Relaxed point defects in CaSnN2 (R-3m)

Each is one defect in a periodic cell, named by the atoms that it adds and removes. Nearby atoms may have rearranged, and its site needn't be the most stable one. Unless it was free, the lattice is the bulk crystal's, which may come from another functional.

One N vacancy (Ca15N29Sn15, charge -3), loosely relaxed in r2SCAN+rVV10:
59
Lattice="4.9503 -8.5742 0 -3.3002 -7.6215 5.4954 -8.2506 -0.9527 -5.4954" pbc="T T T"
Ca -3.299 -9.534 -5.422
N -5.01 -8.505 -4.022
N -1.588 -8.531 -4.006
N -6.603 -5.709 -3.974
N -8.266 -2.953 -4.04
N -3.306 -5.72 -3.892
N -4.963 -2.853 -3.891
Sn -6.626 -7.614 -2.746
Sn -8.264 -4.785 -2.749
Sn -4.98 -4.778 -2.721
Sn -4.909 -10.464 -2.631
Sn -1.702 -10.445 -2.614
Sn -3.307 -7.685 -2.615
N -8.294 -6.691 -1.578
N -5.005 -12.585 -1.501
N -6.798 -9.461 -1.507
N 0.217 -9.436 -1.504
N -5.096 -6.587 -1.502
N -1.463 -6.529 -1.513
N -6.599 -3.984 -1.5
N -3.28 -3.8 -1.542
Ca -3.305 -11.454 -0.105
Ca -4.974 -8.562 -0.097
Ca -1.599 -8.541 -0.101
Ca -3.304 -5.748 -0.055
Ca -8.224 -14.274 0.015
Ca -4.973 -14.325 0.039
Ca -9.889 -11.406 0.016
Ca -6.59 -11.423 -0.015
Ca -0.016 -11.415 -0.041
Ca -8.285 -8.578 0.045
Ca 1.706 -8.554 0.035
Ca -6.648 -5.741 0.022
Ca 0.051 -5.674 0.007
Ca -1.654 -2.855 0.006
N -3.293 -13.297 1.514
N 0.009 -13.326 1.524
N -4.945 -10.473 1.508
N -1.66 -10.46 1.494
N -6.569 -7.633 1.52
N -3.307 -7.639 1.49
N -0.032 -7.616 1.501
N -1.677 -4.791 1.511
N 1.652 -10.472 1.581
Sn -4.929 -12.38 2.744
Sn -1.643 -12.367 2.725
Sn 1.657 -12.4 2.741
Sn -3.294 -9.518 2.722
Sn -0.006 -9.502 2.74
Sn -4.939 -6.677 2.738
Sn -1.658 -6.676 2.735
Sn -3.272 -15.224 2.752
Sn -6.587 -9.511 2.752
N -1.597 -14.256 3.914
N 1.631 -14.337 3.929
N -3.267 -11.388 3.919
N -0.003 -11.424 3.935
N -4.903 -8.583 3.928
N -1.681 -8.577 3.92

One N vacancy (Ca15N29Sn15, charge -1, atomic moments summing to 1.4 μB), relaxed in r2SCAN+rVV10:
59
Lattice="4.9503 -8.5742 0 -3.3002 -7.6215 5.4954 -8.2506 -0.9527 -5.4954" pbc="T T T"
Ca -3.305 -9.535 -5.465
N -1.62 -8.56 -3.968
N -4.987 -8.538 -3.987
N -6.603 -5.711 -3.961
N -8.258 -2.906 -3.99
N -3.306 -5.729 -3.913
N -4.967 -2.849 -3.914
Sn -4.939 -10.475 -2.689
Sn -1.661 -10.475 -2.688
Sn -6.621 -7.612 -2.75
Sn -3.304 -7.637 -2.691
Sn -8.258 -4.778 -2.749
Sn -4.963 -4.767 -2.735
N -8.271 -6.68 -1.563
N -3.283 -3.802 -1.551
N -4.973 -12.5 -1.512
N -6.707 -9.485 -1.519
N 0.117 -9.478 -1.525
N -5.028 -6.621 -1.519
N -1.547 -6.595 -1.529
N -6.592 -3.904 -1.514
Ca -8.239 -14.279 0.003
Ca -4.964 -14.318 0.018
Ca -3.304 -11.467 -0.049
Ca -9.898 -11.418 0.003
Ca -6.599 -11.428 -0.004
Ca -0.002 -11.421 -0.016
Ca -8.278 -8.569 0.013
Ca -4.982 -8.552 -0.044
Ca 1.684 -8.56 0.012
Ca -1.605 -8.543 -0.045
Ca -6.623 -5.726 0.012
Ca -3.3 -5.726 -0.028
Ca 0.029 -5.688 0
Ca -1.65 -2.855 0.002
N -3.301 -13.317 1.528
N 0.005 -13.328 1.536
N -4.947 -10.473 1.514
N -1.66 -10.465 1.508
N -6.588 -7.628 1.528
N -3.306 -7.633 1.505
N -0.018 -7.617 1.517
N -1.665 -4.774 1.529
N 1.66 -10.465 1.576
Sn -3.278 -15.23 2.749
Sn -4.937 -12.378 2.745
Sn -1.643 -12.375 2.734
Sn 1.655 -12.393 2.746
Sn -6.589 -9.519 2.746
Sn -3.296 -9.519 2.726
Sn -0.006 -9.511 2.743
Sn -4.942 -6.671 2.74
Sn -1.654 -6.671 2.736
N -1.618 -14.272 3.928
N 1.645 -14.316 3.935
N -3.278 -11.407 3.923
N 0.001 -11.424 3.937
N -4.923 -8.578 3.931
N -1.664 -8.573 3.929

One N vacancy (Ca15N29Sn15, charge -2, atomic moments summing to 0.7 μB), loosely relaxed in r2SCAN+rVV10:
59
Lattice="4.9503 -8.5742 0 -3.3002 -7.6215 5.4954 -8.2506 -0.9527 -5.4954" pbc="T T T"
Ca -4.929 -6.668 -5.472
Ca -3.302 -9.539 -5.444
N -1.597 -8.566 -3.979
N -5.006 -8.549 -3.997
N -6.6 -5.709 -3.968
N -8.267 -2.951 -4.046
N -3.305 -5.731 -3.895
N -4.969 -2.853 -3.909
Sn -8.261 -4.784 -2.754
Sn -4.913 -10.483 -2.694
Sn -1.698 -10.477 -2.674
Sn -6.617 -7.606 -2.744
Sn -4.971 -4.772 -2.726
Sn -3.31 -7.662 -2.599
N -8.287 -6.687 -1.569
N -3.285 -3.796 -1.552
N -4.982 -12.527 -1.507
N -6.712 -9.488 -1.519
N 0.135 -9.471 -1.522
N -5.1 -6.562 -1.5
N -1.467 -6.528 -1.509
N -6.598 -3.917 -1.517
Ca -3.308 -11.469 -0.063
Ca -4.971 -8.539 -0.071
Ca -1.616 -8.528 -0.08
Ca -4.975 -14.329 0.037
Ca -9.889 -11.416 0
Ca -6.596 -11.432 -0.002
Ca -0.009 -11.421 -0.027
Ca -8.271 -8.574 0.02
Ca 1.68 -8.561 0.015
Ca -6.647 -5.723 0.023
Ca -3.303 -5.738 -0.048
Ca 0.049 -5.673 0.01
Ca -1.655 -2.863 -0.01
N -3.299 -13.307 1.52
N 0.007 -13.327 1.532
N -4.946 -10.466 1.506
N -1.658 -10.459 1.497
N -6.58 -7.627 1.526
N -3.306 -7.631 1.505
N -0.024 -7.618 1.517
N -1.673 -4.782 1.526
N 1.659 -10.474 1.575
Sn -4.931 -12.379 2.747
Sn -1.64 -12.371 2.733
Sn 1.654 -12.4 2.745
Sn -6.593 -9.515 2.744
Sn -3.293 -9.517 2.723
Sn -0.001 -9.511 2.737
Sn -4.941 -6.671 2.741
Sn -1.657 -6.673 2.737
Sn -3.283 -15.223 2.753
N -1.603 -14.267 3.923
N 1.641 -14.324 3.939
N -3.266 -11.389 3.914
N 0.006 -11.429 3.938
N -4.918 -8.58 3.928
N -1.66 -8.573 3.924

One Sn vacancy (Ca15N30Sn14, charge -3, atomic moments summing to 0.7 μB), relaxed in r2SCAN+rVV10:
59
Lattice="4.9503 -8.5742 0 -3.3002 -7.6215 5.4954 -8.2506 -0.9527 -5.4954" pbc="T T T"
N -1.661 -8.577 -3.962
N -6.605 -5.721 -3.954
N -3.319 -5.739 -3.954
N -4.979 -2.863 -3.956
N -8.248 -2.847 -3.959
N -4.953 -8.575 -3.948
Sn -1.645 -10.478 -2.753
Sn -8.251 -4.756 -2.753
Sn -4.949 -4.756 -2.782
Sn -4.948 -10.481 -2.747
Sn -6.595 -7.628 -2.719
Sn -3.293 -7.629 -2.747
Sn 0.001 -7.62 -2.725
N -0.025 -9.524 -1.561
N -1.659 -6.704 -1.556
N -6.592 -3.81 -1.552
N -3.283 -3.803 -1.565
N -4.934 -12.382 -1.537
N -6.565 -9.521 -1.544
N -3.296 -9.537 -1.541
N -4.939 -6.663 -1.546
N -8.225 -6.645 -1.546
Ca -1.579 -2.816 -0.122
Ca -4.946 -14.29 -0.002
Ca -6.64 -11.448 -0.039
Ca 0.052 -11.437 -0.03
Ca -8.204 -8.557 0.034
Ca 1.604 -8.568 0.025
Ca -0.02 -5.761 0.022
Ca -6.573 -5.694 0.013
Ca -3.274 -5.669 -0.028
Ca 3.279 -5.737 -0.017
Ca -3.286 -11.381 0.102
Ca -4.881 -8.588 0.112
Ca -1.716 -8.614 0.117
N -3.308 -13.351 1.522
N -5.092 -10.56 1.466
N -1.502 -10.569 1.459
N -6.597 -7.611 1.531
N -3.296 -7.442 1.467
N 0.003 -13.336 1.557
N 1.681 -10.482 1.556
N -0.012 -7.628 1.561
N -1.635 -4.727 1.551
Sn 1.655 -12.386 2.72
Sn -4.902 -12.33 2.745
Sn -1.682 -12.33 2.742
Sn -0.074 -9.542 2.736
Sn -4.912 -6.722 2.749
Sn -1.694 -6.721 2.746
Sn -6.519 -9.512 2.756
N -1.648 -14.291 3.934
N 1.664 -14.275 3.97
N -3.299 -11.61 4.023
N 0.003 -11.442 3.96
N -5.092 -8.483 4.031
N -1.502 -8.492 4.023
Ca -1.713 -10.464 5.378
Ca -3.308 -7.672 5.389

One interstitial N atom (Ca15N31Sn15, charge +1, atomic moments summing to 1.5 μB), loosely relaxed in r2SCAN+rVV10:
61
Lattice="4.9503 -8.5742 0 -3.3002 -7.6215 5.4954 -8.2506 -0.9527 -5.4954" pbc="T T T"
N -4.976 -8.556 -3.967
N -6.626 -5.706 -3.97
N -3.298 -5.674 -3.96
N -8.3 -2.847 -3.965
N -1.683 -8.554 -3.946
N -5.046 -2.817 -3.923
Sn -4.979 -10.475 -2.766
Sn -1.722 -10.466 -2.779
Sn -6.625 -7.599 -2.778
Sn -3.33 -7.615 -2.785
Sn -0.025 -7.588 -2.752
Sn -8.268 -4.759 -2.775
Sn -4.967 -4.732 -2.775
Sn -1.647 -4.866 -2.671
Sn -3.488 -1.8 -2.631
N -4.962 -12.38 -1.564
N -6.616 -9.512 -1.601
N -3.328 -9.519 -1.562
N -8.255 -6.655 -1.565
N -4.952 -6.615 -1.588
N -6.586 -3.818 -1.571
N -3.286 -3.771 -1.607
N -0.07 -9.486 -1.497
N -1.675 -6.68 -1.527
Ca -6.717 -11.514 -0.14
Ca -3.217 -11.489 -0.125
Ca -4.947 -8.441 -0.13
Ca -4.958 -14.283 -0.012
Ca -0.016 -11.432 0.019
Ca -8.232 -8.577 0.006
Ca -1.69 -8.571 0.012
Ca 1.629 -8.546 0.014
Ca 4.934 -8.55 -0.001
Ca -6.625 -5.711 -0.006
Ca -3.32 -5.692 0.005
Ca -0.009 -5.717 0.007
Ca 1.624 -2.851 0.014
Ca -1.666 -2.845 -0.018
N -5.626 -10.109 1.243
N -0.028 -13.339 1.53
N 1.63 -10.477 1.526
N -0.038 -7.606 1.538
N -1.678 -4.756 1.528
N -3.327 -13.332 1.556
N -4.546 -10.678 1.55
N -1.653 -10.459 1.553
N -6.672 -7.569 1.576
N -3.339 -7.636 1.55
Sn -1.669 -12.374 2.739
Sn 1.632 -12.392 2.717
Sn 0.001 -9.514 2.712
Sn -4.98 -6.671 2.733
Sn -1.66 -6.639 2.742
Sn -3.191 -9.468 2.835
N -1.663 -14.278 3.95
N 1.641 -14.284 3.932
N -0.041 -11.441 3.911
N -4.97 -8.595 3.899
N -3.309 -11.426 3.953
N -1.63 -8.546 3.974
Ca -0.024 -13.342 5.476

One interstitial N atom (Ca15N31Sn15, charge +3), loosely relaxed in r2SCAN+rVV10:
61
Lattice="4.9503 -8.5742 0 -3.3002 -7.6215 5.4954 -8.2506 -0.9527 -5.4954" pbc="T T T"
N -6.582 -5.721 -3.951
N -3.292 -5.663 -4.036
N -4.907 -2.894 -4.016
N -4.898 -8.612 -3.903
N -1.692 -8.623 -3.904
N -8.244 -2.831 -3.908
Sn -3.284 -7.431 -2.955
Sn -5.094 -10.601 -2.885
Sn -1.49 -10.588 -2.879
Sn -4.941 -4.767 -2.78
Sn -6.575 -7.641 -2.746
Sn -0.012 -7.65 -2.729
Sn -8.239 -4.788 -2.748
Sn -3.278 -1.935 -2.726
N -4.93 -12.4 -1.59
N -6.534 -9.558 -1.564
N -0.035 -9.567 -1.554
N -4.925 -6.69 -1.591
N -1.652 -6.683 -1.582
N -6.587 -3.815 -1.572
N -3.293 -3.849 -1.579
N -8.22 -6.68 -1.545
N -3.317 -9.91 -1.407
N -3.273 -8.768 -1.165
Ca -4.934 -14.32 -0.056
Ca -6.567 -11.446 -0.05
Ca -0.007 -11.478 -0.01
Ca -8.26 -8.582 -0.044
Ca 1.686 -8.589 -0.037
Ca -3.29 -5.782 -0.006
Ca -6.583 -5.739 -0.003
Ca 0.024 -5.715 0.009
Ca -1.648 -2.914 -0.034
Ca -3.289 -11.626 0.142
Ca -5.129 -8.547 0.172
Ca -1.441 -8.544 0.179
N -0.006 -13.383 1.544
N -4.935 -10.497 1.542
N -1.655 -10.506 1.538
N 1.609 -10.523 1.486
N -3.294 -7.663 1.549
N -1.646 -4.789 1.544
N -3.309 -13.411 1.57
N -6.658 -7.631 1.585
N 0.067 -7.624 1.587
Sn 1.639 -12.45 2.721
Sn -3.28 -9.546 2.738
Sn -4.924 -12.37 2.751
Sn -1.633 -12.421 2.753
Sn -0.009 -9.567 2.766
Sn -4.953 -6.681 2.762
Sn -1.627 -6.675 2.76
N 1.665 -14.322 3.938
N -3.278 -11.456 3.935
N 0.023 -11.457 3.921
N -4.939 -8.604 3.933
N -1.627 -8.594 3.938
N -1.645 -14.316 3.954
Ca -0.013 -13.343 5.447
Ca -1.64 -10.52 5.452
Ca -3.296 -7.653 5.468

One interstitial N atom (Ca15N31Sn15, charge -3), loosely relaxed in r2SCAN+rVV10:
61
Lattice="4.9503 -8.5742 0 -3.3002 -7.6215 5.4954 -8.2506 -0.9527 -5.4954" pbc="T T T"
N -4.907 -8.546 -4.025
N -8.318 -2.863 -3.965
N -1.665 -8.562 -3.92
N -6.638 -5.775 -3.934
N -3.291 -5.729 -3.913
N -5.301 -3.072 -3.826
Sn -4.958 -10.487 -2.812
Sn -6.613 -7.636 -2.797
Sn -3.298 -7.622 -2.761
Sn -1.683 -10.511 -2.725
Sn 0.022 -7.593 -2.715
Sn -8.256 -4.767 -2.743
Sn -4.99 -4.785 -2.714
Sn -1.614 -4.762 -2.719
N -6.59 -9.532 -1.849
N -4.942 -12.395 -1.576
N -3.305 -9.542 -1.578
N 0.006 -9.527 -1.555
N -8.261 -6.669 -1.572
N -4.953 -6.673 -1.565
N -3.295 -3.817 -1.554
N -1.645 -6.672 -1.52
N -6.666 -3.851 -1.453
Ca -8.232 -14.252 0.011
Ca -4.939 -14.282 0.015
Ca -6.603 -11.488 0.001
Ca -3.299 -11.435 0.023
Ca 0.008 -11.435 -0.048
Ca -11.533 -8.578 -0.004
Ca -4.92 -8.551 0.018
Ca -1.669 -8.583 -0.01
Ca 1.659 -8.572 -0.034
Ca -8.318 -8.549 -0.003
Ca -6.607 -5.717 0.023
Ca -3.311 -5.721 0
Ca -0.002 -5.717 0.021
Ca -1.653 -2.866 -0.043
Ca 1.644 -2.878 -0.001
N -6.634 -9.531 0.637
N -1.59 -10.481 1.532
N 1.655 -10.516 1.458
N -0.055 -7.62 1.473
N -1.667 -4.766 1.536
N -3.309 -13.342 1.578
N 0.04 -13.289 1.552
N -3.285 -7.596 1.57
N -4.632 -10.627 1.679
N -6.567 -7.255 1.691
Sn -6.585 -9.519 2.626
Sn 1.66 -12.362 2.72
Sn 0.017 -9.537 2.682
Sn -1.648 -6.673 2.732
Sn -1.637 -12.383 2.764
Sn -3.259 -9.542 2.777
Sn -4.939 -6.623 2.791
N 0.015 -11.421 3.918
N -1.64 -8.592 3.921
N 1.675 -14.272 3.965
N -3.242 -11.47 4.042
N -4.925 -8.567 3.961
N -1.622 -14.214 4.064

One interstitial N atom (Ca15N31Sn15, charge +2, atomic moments summing to 0.7 μB), loosely relaxed in r2SCAN+rVV10:
61
Lattice="4.9503 -8.5742 0 -3.3002 -7.6215 5.4954 -8.2506 -0.9527 -5.4954" pbc="T T T"
N -6.588 -5.726 -3.957
N -3.295 -5.668 -4.028
N -4.918 -2.896 -4
N -4.906 -8.614 -3.922
N -1.684 -8.622 -3.917
N -8.248 -2.861 -3.941
Sn -3.282 -7.446 -2.951
Sn -5.064 -10.594 -2.883
Sn -1.525 -10.579 -2.88
Sn -8.236 -4.789 -2.757
Sn -4.949 -4.774 -2.77
Sn -6.57 -7.641 -2.747
Sn -0.004 -7.642 -2.731
Sn -3.284 -1.932 -2.723
N -4.929 -12.404 -1.589
N -6.529 -9.557 -1.567
N -0.042 -9.563 -1.558
N -4.937 -6.671 -1.585
N -1.634 -6.662 -1.584
N -6.588 -3.813 -1.571
N -3.296 -3.846 -1.575
N -8.221 -6.681 -1.548
N -3.329 -9.928 -1.425
N -3.286 -8.732 -1.266
Ca -4.93 -14.319 -0.048
Ca -0.003 -11.472 -0.011
Ca -6.567 -11.445 -0.044
Ca -8.247 -8.585 -0.035
Ca 1.672 -8.591 -0.03
Ca -3.291 -5.788 -0.012
Ca -6.584 -5.74 -0.002
Ca 0.018 -5.72 0.006
Ca -1.648 -2.916 -0.03
Ca -3.289 -11.61 0.134
Ca -5.076 -8.564 0.161
Ca -1.496 -8.55 0.158
N -0.002 -13.378 1.545
N -1.651 -10.508 1.543
N 1.619 -10.522 1.498
N -1.65 -4.792 1.548
N -3.303 -13.412 1.567
N -4.939 -10.504 1.555
N -6.646 -7.635 1.581
N -3.299 -7.647 1.584
N 0.055 -7.628 1.581
Sn 1.641 -12.448 2.73
Sn -3.279 -9.543 2.748
Sn -4.922 -12.378 2.761
Sn -1.631 -12.424 2.756
Sn -0.004 -9.561 2.764
Sn -4.945 -6.684 2.769
Sn -1.637 -6.679 2.764
N -3.275 -11.452 3.937
N 0.027 -11.455 3.925
N -4.944 -8.608 3.948
N -1.618 -8.596 3.949
N -1.637 -14.315 3.959
N 1.667 -14.312 3.957
Ca -0.01 -13.346 5.456
Ca -1.64 -10.52 5.456
Ca -3.296 -7.657 5.473

One interstitial N atom (Ca15N31Sn15, charge -2, atomic moments summing to 0.7 μB), loosely relaxed in r2SCAN+rVV10:
61
Lattice="4.9503 -8.5742 0 -3.3002 -7.6215 5.4954 -8.2506 -0.9527 -5.4954" pbc="T T T"
N -4.918 -8.551 -3.992
N -5.403 -3.142 -3.962
N -8.319 -2.852 -3.955
N -1.642 -8.567 -3.942
N -6.639 -5.791 -3.945
N -3.283 -5.717 -3.937
Sn -4.942 -10.468 -2.778
Sn -1.658 -10.502 -2.765
Sn -6.595 -7.626 -2.772
Sn -8.237 -4.762 -2.761
Sn -4.971 -4.778 -2.753
Sn -3.286 -7.62 -2.745
Sn -3.189 -1.843 -2.594
N -6.582 -9.519 -1.704
N -4.933 -12.391 -1.57
N -3.297 -9.523 -1.568
N -8.251 -6.656 -1.572
N -4.938 -6.68 -1.56
N -1.628 -6.669 -1.557
N -3.279 -3.8 -1.554
N 0.031 -9.515 -1.549
N -6.618 -3.829 -1.504
Ca -8.331 -8.543 -0.059
Ca -8.238 -14.261 0.011
Ca -4.933 -14.277 0.003
Ca -6.607 -11.485 -0.023
Ca -3.271 -11.433 -0.021
Ca 0.01 -11.43 -0.025
Ca -11.536 -8.576 0.007
Ca -1.678 -8.578 -0.025
Ca 1.663 -8.538 0.009
Ca -6.586 -5.694 -0.014
Ca -3.313 -5.741 -0.024
Ca -0.008 -5.734 -0.005
Ca -1.636 -2.879 0.009
Ca -5.123 -8.663 0.118
N -7.001 -9.713 1.056
N -3.287 -13.337 1.541
N 0.06 -13.27 1.538
N -1.572 -10.474 1.53
N 1.666 -10.475 1.496
N -3.288 -7.601 1.545
N -0.026 -7.629 1.505
N -1.658 -4.768 1.53
N -4.641 -10.552 1.587
N -6.491 -7.294 1.615
Sn -3.243 -15.223 2.729
Sn -4.903 -12.358 2.723
Sn -1.628 -12.385 2.731
Sn 1.674 -12.356 2.722
Sn -3.232 -9.533 2.724
Sn 0.032 -9.528 2.701
Sn -1.641 -6.661 2.719
Sn -4.908 -6.592 2.757
N 0.016 -11.429 3.916
N -1.646 -8.582 3.907
N 1.68 -14.272 3.955
N -1.615 -14.23 4.012
N -3.286 -11.476 3.971
N -4.892 -8.552 3.996
Ca -1.714 -10.533 5.402

One interstitial Sn atom (Ca15N30Sn16, charge +4), loosely relaxed in r2SCAN+rVV10:
61
Lattice="4.9503 -8.5742 0 -3.3002 -7.6215 5.4954 -8.2506 -0.9527 -5.4954" pbc="T T T"
N -6.593 -5.71 -3.987
N -4.954 -2.859 -4.048
N -8.223 -2.841 -3.961
N -4.978 -8.585 -3.864
N -1.646 -8.561 -3.933
N -3.294 -5.727 -3.941
Sn -1.653 -10.471 -2.764
Sn -3.262 -7.599 -2.807
Sn -8.215 -4.75 -2.785
Sn -4.944 -4.764 -2.786
Sn -4.911 -10.503 -2.727
Sn -6.602 -7.561 -2.737
Sn -0.022 -7.607 -2.747
Sn -3.293 -1.88 -2.115
N -4.896 -12.412 -1.61
N -3.231 -9.545 -1.592
N -8.237 -6.606 -1.596
N -4.936 -6.595 -1.606
N -6.542 -3.786 -1.62
N -0.033 -9.499 -1.487
N -1.655 -6.677 -1.548
N -3.291 -3.832 -1.507
N -6.583 -9.538 -1.329
Ca -6.643 -11.93 -0.259
Ca -8.661 -8.364 -0.237
Ca -4.511 -8.307 -0.233
Ca -4.914 -14.27 -0.016
Ca -3.287 -11.438 -0.047
Ca -1.578 -8.569 0.036
Ca 4.887 -8.565 0.033
Ca 3.237 -5.794 -0.016
Ca -6.593 -5.711 -0.035
Ca -3.268 -5.652 -0.017
Ca 0 -5.712 -0.03
Ca -0.085 -11.48 0.099
Ca -1.566 -2.88 0.107
Ca 1.637 -8.509 0.153
Sn -6.569 -9.544 0.783
N -0.013 -13.382 1.526
N -3.31 -13.35 1.53
N -4.927 -10.492 1.494
N -1.687 -10.478 1.53
N -6.593 -7.636 1.507
N -1.647 -4.777 1.513
N 1.635 -10.454 1.593
N -3.296 -7.605 1.578
N 0.015 -7.628 1.63
Sn -4.944 -12.407 2.742
Sn -1.688 -12.412 2.715
Sn 1.646 -12.435 2.662
Sn -3.288 -9.528 2.732
Sn -4.928 -6.652 2.747
Sn -1.675 -6.636 2.682
Sn -0.058 -9.565 2.75
N -1.658 -14.349 3.901
N -0.066 -11.5 3.875
N -3.344 -11.427 3.894
N -1.711 -8.601 3.904
N 1.666 -14.277 3.953
N -4.908 -8.542 4.019
Ca -1.671 -10.498 5.445

One interstitial Sn atom (Ca15N30Sn16, charge +2), loosely relaxed in r2SCAN+rVV10:
61
Lattice="4.9503 -8.5742 0 -3.3002 -7.6215 5.4954 -8.2506 -0.9527 -5.4954" pbc="T T T"
Ca -3.26 -9.512 -5.442
N -5.061 -2.937 -4.204
N -1.593 -8.587 -3.952
N -6.609 -5.737 -4
N -3.289 -5.69 -3.975
N -4.923 -8.552 -3.921
N -8.211 -2.863 -3.946
Sn -4.918 -10.494 -2.777
Sn -1.628 -10.486 -2.778
Sn -6.598 -7.586 -2.755
Sn -3.255 -7.605 -2.785
Sn -8.212 -4.788 -2.778
Sn -4.936 -4.771 -2.805
N -4.91 -12.426 -1.633
N -6.589 -9.544 -1.552
N -3.248 -9.543 -1.612
N -1.649 -6.683 -1.576
N -8.239 -6.629 -1.589
N -4.93 -6.632 -1.618
N -6.521 -3.798 -1.628
Sn -3.309 -1.918 -1.594
N -0.115 -9.456 -1.361
N -3.289 -3.963 -1.373
Ca -6.598 -11.63 -0.259
Ca -4.799 -8.496 -0.26
Ca -8.399 -8.497 -0.241
Ca -3.258 -11.463 -0.113
Ca -6.587 -5.685 -0.085
Ca -4.917 -14.284 -0.012
Ca -3.311 -5.776 0.03
Ca -0.029 -5.753 -0.04
Ca -1.69 -8.575 0.06
Ca -0.145 -11.539 0.205
Ca 1.649 -8.411 0.208
Ca -1.502 -2.966 0.188
N -4.83 -10.58 1.311
N -6.609 -7.493 1.324
N -3.298 -13.352 1.526
N 1.641 -10.493 1.506
Sn -6.587 -9.54 1.536
N -1.659 -4.833 1.538
N -0.017 -13.404 1.565
N -1.7 -10.495 1.559
N -3.376 -7.664 1.574
N -0.039 -7.612 1.582
Sn -3.303 -15.249 2.728
Sn 1.647 -12.453 2.704
Sn -4.945 -12.409 2.718
Sn -1.69 -12.431 2.733
Sn -3.319 -9.55 2.727
Sn -0.03 -9.546 2.726
Sn -1.687 -6.675 2.727
Sn -4.96 -6.69 2.753
N -1.657 -14.347 3.923
N 1.663 -14.301 3.95
N -3.353 -11.45 3.9
N -0.026 -11.485 3.871
N -1.687 -8.6 3.895
N -4.834 -8.526 4.152
Ca -1.689 -10.525 5.393
Ca 0.001 -13.354 5.468

One interstitial Sn atom (Ca15N30Sn16, charge +3, atomic moments summing to 0.8 μB), loosely relaxed in r2SCAN+rVV10:
61
Lattice="4.9503 -8.5742 0 -3.3002 -7.6215 5.4954 -8.2506 -0.9527 -5.4954" pbc="T T T"
Ca -3.276 -9.517 -5.452
N -5.044 -2.926 -4.143
N -1.598 -8.589 -3.95
N -6.606 -5.734 -3.997
N -3.289 -5.69 -3.968
N -4.926 -8.555 -3.911
N -8.206 -2.86 -3.95
Sn -4.914 -10.492 -2.776
Sn -1.645 -10.487 -2.776
Sn -3.254 -7.606 -2.789
Sn -8.21 -4.788 -2.772
Sn -4.947 -4.785 -2.801
Sn -6.598 -7.584 -2.745
N -4.915 -12.422 -1.644
N -3.243 -9.546 -1.605
N -1.648 -6.683 -1.573
N -8.24 -6.63 -1.587
N -4.931 -6.63 -1.61
N -6.529 -3.8 -1.621
N -6.588 -9.551 -1.514
Sn -3.308 -1.918 -1.546
N -0.098 -9.47 -1.417
N -3.29 -3.942 -1.435
Ca -6.599 -11.659 -0.269
Ca -4.767 -8.483 -0.262
Ca -8.429 -8.487 -0.247
Ca -3.277 -11.463 -0.1
Ca -6.594 -5.702 -0.071
Ca -4.924 -14.288 -0.018
Ca -1.671 -8.574 0.047
Ca -3.305 -5.76 0.018
Ca -0.022 -5.748 -0.034
Ca -0.178 -11.553 0.208
Ca 1.651 -8.382 0.216
Ca -1.471 -2.975 0.196
N -4.848 -10.567 1.366
N -6.608 -7.518 1.385
N -3.299 -13.352 1.523
N 1.64 -10.486 1.467
Sn -6.588 -9.543 1.484
N -1.659 -4.833 1.535
N -0.017 -13.407 1.557
N -1.704 -10.491 1.552
N -3.368 -7.663 1.569
N -0.033 -7.616 1.591
Sn -3.31 -15.237 2.727
Sn 1.648 -12.454 2.692
Sn -4.938 -12.418 2.719
Sn -1.691 -12.43 2.736
Sn -3.301 -9.55 2.726
Sn -0.034 -9.546 2.725
Sn -4.951 -6.677 2.749
Sn -1.688 -6.676 2.721
N -1.657 -14.346 3.917
N 1.66 -14.303 3.945
N -0.023 -11.482 3.861
N -3.348 -11.448 3.9
N -1.692 -8.603 3.899
N -4.852 -8.536 4.092
Ca -1.671 -10.521 5.403
Ca 0.001 -13.353 5.469

One interstitial Sn atom (Ca15N30Sn16, charge +1, atomic moments summing to 0.8 μB), loosely relaxed in r2SCAN+rVV10:
61
Lattice="4.9503 -8.5742 0 -3.3002 -7.6215 5.4954 -8.2506 -0.9527 -5.4954" pbc="T T T"
Ca -3.256 -9.517 -5.45
N -5.153 -2.982 -4.094
N -1.59 -8.59 -3.954
N -4.905 -8.541 -3.957
N -6.621 -5.748 -3.993
N -3.288 -5.681 -3.977
N -8.231 -2.868 -3.944
Sn -4.922 -10.494 -2.806
Sn -1.63 -10.5 -2.773
Sn -6.6 -7.591 -2.782
Sn -3.253 -7.602 -2.798
Sn -8.219 -4.79 -2.771
Sn -4.947 -4.766 -2.795
N -6.589 -9.54 -1.687
Sn -3.307 -1.923 -1.68
N -4.915 -12.423 -1.624
N -3.255 -9.544 -1.619
N -1.652 -6.685 -1.577
N -8.24 -6.642 -1.588
N -4.934 -6.64 -1.62
N -6.551 -3.815 -1.594
N -3.292 -3.957 -1.359
N -0.105 -9.468 -1.342
Ca -6.592 -11.606 -0.261
Ca -4.81 -8.509 -0.269
Ca -8.388 -8.509 -0.248
Ca -3.255 -11.468 -0.094
Ca -6.589 -5.688 -0.07
Ca -4.915 -14.284 -0.005
Ca -1.695 -8.578 0.049
Ca -3.315 -5.777 0.032
Ca -0.029 -5.751 -0.036
Ca -0.129 -11.533 0.183
Ca 1.65 -8.43 0.184
Ca -1.52 -2.963 0.17
N -4.745 -10.612 1.411
Sn -6.59 -9.536 1.448
N -6.602 -7.398 1.438
N -3.298 -13.351 1.536
N 1.645 -10.509 1.483
N -0.058 -7.608 1.548
N -1.663 -4.829 1.542
N -0.005 -13.386 1.573
N -1.679 -10.494 1.56
N -3.377 -7.663 1.571
Sn -3.291 -15.245 2.734
Sn -4.937 -12.398 2.722
Sn -1.682 -12.426 2.741
Sn 1.648 -12.443 2.703
Sn -3.318 -9.56 2.732
Sn -0.023 -9.546 2.697
Sn -1.69 -6.679 2.719
Sn -4.971 -6.685 2.758
N 1.666 -14.301 3.95
N -3.333 -11.463 3.932
N -0.016 -11.471 3.881
N -1.679 -8.603 3.891
N -1.652 -14.317 3.96
N -4.842 -8.535 4.165
Ca -1.689 -10.528 5.399
Ca 0.004 -13.344 5.471
